Relaxed structures: Fm-3m Pt(110) on I4/m Zr5Te4(100)

4 cells of Pt(110) on 1 of Zr5Te4(100), with [001] along [001]; the film is strained by −1.7% and −2.9% in the plane and +4.2% along its normal. The learned potential PET-MAD placed the film on the substrate, for up to three pairs of terminations. DFT then relaxed up to 6 Å on each side of the interface, with the rest of the substrate held and the rest of the film rigid, and the same atoms of each slab alone.

The interface (36 Pt, 12 Te and 15 Zr atoms), relaxed in r2SCAN+rVV10:
63
Lattice="3.8696 0 0 0 10.8042 0 0 0 43.2" pbc="T T F"
Te 3.866 10.201 7.168
Zr 1.93 1.252 8.313
Zr 1.932 8.904 8.94
Te 3.866 3.031 9.576
Zr 3.868 10.791 10.255
Te 3.868 7.696 10.754
Zr 1.934 2.08 11.609
Zr 1.934 9.36 12.265
Te 1.934 4.84 12.598
Te 0 0.557 13.258
Zr 0 6.83 13.559
Zr 0 3.342 14.191
Te 1.935 8.443 15.062
Zr 1.935 5.402 15.619
Te 1.935 2.361 16.176
Zr 0 7.462 17.047
Zr 0 3.974 17.679
Te 0 10.247 17.98
Te 1.935 5.933 18.611
Zr 1.935 1.462 18.942
Zr 1.935 8.709 19.517
Te 0 2.998 20.52
Zr 0 10.635 21.074
Te 0.001 7.561 21.377
Te 1.935 0.995 22.901
Zr 1.937 3.932 23.246
Zr 1.936 8.761 23.26
Pt 0.002 5.233 24.435
Pt 0.001 10.588 24.36
Pt 0.002 2.571 24.69
Pt 0.002 7.826 24.804
Pt 1.936 9.295 26.013
Pt 1.937 1.143 26.117
Pt 1.937 3.859 26.055
Pt 1.937 6.516 26.13
Pt 0.002 5.163 27.509
Pt 0.002 10.567 27.5
Pt 0.002 2.462 27.569
Pt 0.002 7.888 27.583
Pt 1.937 1.108 28.994
Pt 1.937 3.819 28.98
Pt 1.937 6.507 28.988
Pt 1.937 9.227 28.985
Pt 0.002 2.472 30.434
Pt 0.002 5.173 30.434
Pt 0.002 7.874 30.434
Pt 0.002 10.575 30.434
Pt 1.936 1.121 31.866
Pt 1.936 3.822 31.866
Pt 1.936 6.523 31.866
Pt 1.936 9.224 31.866
Pt 0.001 2.471 33.322
Pt 0.001 5.172 33.322
Pt 0.001 7.873 33.322
Pt 0.001 10.574 33.322
Pt 1.939 1.117 34.833
Pt 1.939 3.818 34.833
Pt 1.939 6.519 34.833
Pt 1.939 9.221 34.833
Pt 0.004 2.467 36.109
Pt 0.004 5.168 36.109
Pt 0.004 7.869 36.109
Pt 0.004 10.57 36.109

The slab of I4/m Zr5Te4(100) alone (12 Te and 15 Zr atoms), relaxed in r2SCAN+rVV10:
27
Lattice="3.8696 0 0 0 10.8042 0 0 0 30.24" pbc="T T F"
Te 3.866 10.201 6.67
Zr 1.93 1.252 7.815
Zr 1.932 8.904 8.442
Te 3.866 3.031 9.078
Zr 3.868 10.791 9.757
Te 3.868 7.696 10.256
Zr 1.934 2.08 11.111
Zr 1.934 9.36 11.767
Te 1.934 4.84 12.1
Te 0 0.557 12.76
Zr 0 6.83 13.061
Zr 0 3.342 13.693
Te 1.935 8.443 14.564
Zr 1.935 5.402 15.121
Te 1.935 2.361 15.678
Zr 0 7.462 16.549
Zr 0 3.974 17.181
Te 0 10.247 17.482
Te 1.935 5.963 18.138
Zr 1.934 1.467 18.483
Zr 1.935 8.713 19.094
Te 3.869 3.104 19.979
Zr 3.869 0.032 20.492
Te 0 7.786 21.13
Zr 1.934 1.92 21.792
Zr 1.934 9.561 22.42
Te 0 0.601 23.549

The strained slab of Fm-3m Pt(110) alone (36 Pt atoms), relaxed in r2SCAN+rVV10:
36
Lattice="3.8696 0 0 0 10.8042 0 0 0 25.6" pbc="T T F"
Pt 0.004 2.446 7.184
Pt 0.004 5.147 7.184
Pt 0.004 7.848 7.184
Pt 0.004 10.549 7.184
Pt 1.939 1.096 8.456
Pt 1.939 3.797 8.456
Pt 1.939 6.498 8.456
Pt 1.939 9.199 8.456
Pt 0.004 2.447 9.95
Pt 0.004 5.148 9.95
Pt 0.004 7.849 9.95
Pt 0.004 10.55 9.95
Pt 1.938 1.097 11.376
Pt 1.938 3.798 11.376
Pt 1.938 6.5 11.376
Pt 1.938 9.201 11.376
Pt 0.003 2.449 12.804
Pt 0.003 5.15 12.804
Pt 0.003 7.851 12.804
Pt 0.003 10.552 12.804
Pt 1.937 1.097 14.236
Pt 1.937 3.798 14.236
Pt 1.937 6.499 14.236
Pt 1.937 9.2 14.236
Pt 0.002 2.447 15.691
Pt 0.002 5.148 15.691
Pt 0.002 7.849 15.691
Pt 0.002 10.55 15.691
Pt 1.94 1.094 17.202
Pt 1.94 3.795 17.202
Pt 1.94 6.496 17.202
Pt 1.94 9.197 17.202
Pt 0.006 2.443 18.479
Pt 0.006 5.144 18.479
Pt 0.006 7.845 18.479
Pt 0.006 10.546 18.479
